Relaxed structures: NiAl(110) on MgO(001) (rock salt structure)

The metal film is strained to fit the substrate, and the learned potential PET-MAD placed it. DFT then relaxed the substrate's upper half and the film's two nearest planes, with the rest of the film rigid.

The substrate's slab alone (36 Mg and 36 O atoms), relaxed in r2SCAN+rVV10:
72
Lattice="2.9665 5.9329 0 -11.8659 2.9665 0 0 0 26.4304" pbc="T T F"
Mg 0 0 5.54
O -4.45 1.483 5.5
O -1.483 1.483 5.5
Mg -8.899 2.966 5.54
Mg -5.933 2.966 5.54
Mg -2.967 2.966 5.54
Mg 0 2.966 5.54
O -10.383 4.45 5.5
O -7.416 4.45 5.5
O -4.45 4.45 5.5
O -1.483 4.45 5.5
O 1.483 4.45 5.5
Mg -8.899 5.933 5.54
Mg -5.933 5.933 5.54
Mg -2.967 5.933 5.54
Mg 0 5.933 5.54
O -7.416 7.416 5.5
O -4.45 7.416 5.5
O 0 0 7.622
Mg -4.45 1.483 7.622
Mg -1.483 1.483 7.622
O -8.899 2.966 7.622
O -5.933 2.966 7.622
O -2.967 2.966 7.622
O 0 2.966 7.622
Mg -10.383 4.45 7.622
Mg -7.416 4.45 7.622
Mg -4.45 4.45 7.622
Mg -1.483 4.45 7.622
Mg 1.483 4.45 7.622
O -8.899 5.933 7.622
O -5.933 5.933 7.622
O -2.967 5.933 7.622
O 0 5.933 7.622
Mg -7.416 7.416 7.622
Mg -4.45 7.416 7.622
Mg 0 0 9.72
O -4.45 1.483 9.72
O -1.483 1.483 9.72
Mg -8.899 2.966 9.72
Mg -5.933 2.966 9.72
Mg -2.967 2.966 9.72
Mg 0 2.966 9.72
O -10.383 4.45 9.72
O -7.416 4.45 9.72
O -4.45 4.45 9.72
O -1.483 4.45 9.72
O 1.483 4.45 9.72
Mg -8.899 5.933 9.72
Mg -5.933 5.933 9.72
Mg -2.967 5.933 9.72
Mg 0 5.933 9.72
O -7.416 7.416 9.72
O -4.45 7.416 9.72
O 0 0 11.841
Mg -4.45 1.483 11.801
Mg -1.483 1.483 11.801
O -8.899 2.966 11.841
O -5.933 2.966 11.841
O -2.967 2.966 11.841
O 0 2.966 11.841
Mg -10.383 4.45 11.801
Mg -7.416 4.45 11.801
Mg -4.45 4.45 11.801
Mg -1.483 4.45 11.801
Mg 1.483 4.45 11.801
O -8.899 5.933 11.841
O -5.933 5.933 11.841
O -2.967 5.933 11.841
O 0 5.933 11.841
Mg -7.416 7.416 11.801
Mg -4.45 7.416 11.801

The strained film alone (28 Al and 28 Ni atoms), relaxed in r2SCAN+rVV10:
56
Lattice="2.9665 5.9329 0 -11.8659 2.9665 0 0 0 26.4304" pbc="T T F"
Al -1.958 1.009 13.99
Al 0.585 2.28 13.99
Al -6.62 3.128 13.99
Al -4.077 4.399 13.99
Al -1.534 5.67 13.99
Al -8.739 6.518 13.99
Al -6.196 7.789 13.99
Ni -4.289 2.068 14.219
Ni -11.493 2.916 14.219
Ni -1.746 3.339 14.219
Ni -8.951 4.187 14.219
Ni 0.796 4.611 14.219
Ni -6.408 5.458 14.219
Ni -3.865 6.73 14.219
Al -5.56 1.431 16.126
Ni -0.686 1.643 16.14
Ni -7.891 2.491 16.14
Al -3.017 2.703 16.126
Al -10.222 3.55 16.126
Ni -5.348 3.762 16.14
Al -0.475 3.974 16.126
Al -7.679 4.822 16.126
Ni -2.805 5.034 16.14
Al 2.068 5.245 16.126
Ni -10.01 5.881 16.14
Al -5.136 6.093 16.126
Ni -0.263 6.305 16.14
Ni -7.467 7.153 16.14
Al -1.957 1.006 18.151
Ni -4.288 2.066 18.151
Al 0.585 2.278 18.151
Ni -11.492 2.913 18.151
Al -6.619 3.125 18.151
Ni -1.745 3.337 18.151
Ni -8.95 4.185 18.151
Al -4.076 4.397 18.151
Ni 0.797 4.608 18.151
Ni -6.407 5.456 18.151
Al -1.534 5.668 18.151
Al -8.738 6.516 18.151
Ni -3.864 6.727 18.151
Al -6.195 7.787 18.151
Al -5.559 1.43 20.171
Ni -0.686 1.642 20.171
Ni -7.89 2.49 20.171
Al -3.017 2.701 20.171
Al -10.221 3.549 20.171
Ni -5.348 3.761 20.171
Al -0.474 3.973 20.171
Al -7.678 4.82 20.171
Ni -2.805 5.032 20.171
Al 2.069 5.244 20.171
Ni -10.009 5.88 20.171
Al -5.136 6.092 20.171
Ni -0.262 6.304 20.171
Ni -7.466 7.151 20.171
